Relaxed structures from a DFT study of Nb on Hf's site in free-standing monolayer 1T-HfS2

They can include metastable forms and reference structures, such as a clean host or a free molecule. Learned potentials proposed many of the starting structures, and made any amorphous part.

A slab (Hf35NbS72, charge -2, net moment 3 μB), relaxed in rev-vdW-DF2:
108
Lattice="21.7761 0 0 -10.888 18.8586 0 0 0 19" pbc="T T F"
S 1.789 1.033 8.006
S 5.426 1.04 8.047
S 16.35 1.039 8.047
S 19.987 1.032 8.006
S 0.001 4.171 8.035
S 3.614 4.179 8.046
S 14.524 4.186 8.047
S 18.163 4.178 8.044
S 10.887 10.486 8.049
S 9.075 13.64 8.049
S 12.699 13.641 8.047
S -7.275 16.773 8.038
S 7.276 16.772 8.04
S 10.888 16.792 8.007
S 9.068 1.044 8.057
S 12.708 1.044 8.057
S 7.252 4.187 8.05
S 10.888 4.19 8.055
S -1.807 7.325 8.052
S 1.808 7.326 8.055
S 5.439 7.332 8.056
S 9.072 7.335 8.056
S 12.702 7.335 8.053
S 16.337 7.331 8.051
S -3.627 10.479 8.053
S 0.001 10.474 8.06
S 3.628 10.479 8.059
S 7.258 10.484 8.058
S 14.517 10.484 8.052
S -5.448 13.632 8.055
S -1.817 13.623 8.062
S 1.819 13.623 8.065
S 5.448 13.632 8.06
S -3.64 16.762 8.057
S 0.001 16.761 8.06
S 3.641 16.761 8.06
Nb 0.001 -0.001 9.5
Hf 3.534 0 9.5
Hf 7.214 0.001 9.503
Hf 10.888 0 9.506
Hf 14.562 0.001 9.505
Hf 18.242 0.001 9.501
Hf -1.768 3.061 9.498
Hf 1.766 3.061 9.499
Hf 5.405 3.121 9.484
Hf 9.06 3.133 9.497
Hf 12.715 3.133 9.495
Hf 16.369 3.122 9.482
Hf -3.607 6.248 9.497
Hf 0 6.242 9.515
Hf 3.607 6.248 9.502
Hf 7.243 6.281 9.497
Hf 10.888 6.287 9.502
Hf 14.533 6.281 9.492
Hf -5.444 9.43 9.499
Hf -1.818 9.413 9.509
Hf 1.817 9.413 9.513
Hf 5.444 9.43 9.506
Hf 9.071 9.446 9.497
Hf 12.705 9.447 9.493
Hf -7.281 12.612 9.501
Hf -3.645 12.579 9.51
Hf 0 12.573 9.508
Hf 3.645 12.578 9.516
Hf 7.282 12.611 9.505
Hf 10.888 12.617 9.485
Hf -5.483 15.739 9.519
Hf -1.828 15.726 9.515
Hf 1.827 15.726 9.516
Hf 5.481 15.737 9.523
Hf -9.122 15.798 9.501
Hf 9.12 15.799 9.502
S 7.245 2.098 10.95
S 14.531 2.099 10.949
S 5.439 5.227 10.949
S 9.07 5.237 10.948
S 12.708 5.237 10.946
S 16.338 5.228 10.945
S -3.63 8.374 10.947
S 10.889 8.387 10.947
S 14.516 8.381 10.947
S -5.451 11.527 10.949
S 12.695 11.535 10.948
S 0 2.067 10.992
S 3.611 2.086 10.963
S 10.888 2.099 10.952
S 18.165 2.087 10.962
S -1.812 5.218 10.952
S 1.811 5.218 10.954
S -0.001 8.371 10.955
S 3.629 8.374 10.952
S 7.261 8.381 10.953
S -1.817 11.523 10.952
S 1.815 11.523 10.955
S 5.451 11.528 10.955
S 9.082 11.535 10.951
S -7.275 14.681 10.955
S -3.639 14.672 10.957
S 0 14.669 10.956
S 3.638 14.673 10.961
S 7.276 14.682 10.959
S 10.889 14.688 10.965
S -9.098 17.826 10.994
S -5.464 17.819 10.956
S -1.821 17.816 10.954
S 1.821 17.816 10.955
S 5.464 17.82 10.958
S 9.098 17.826 10.994
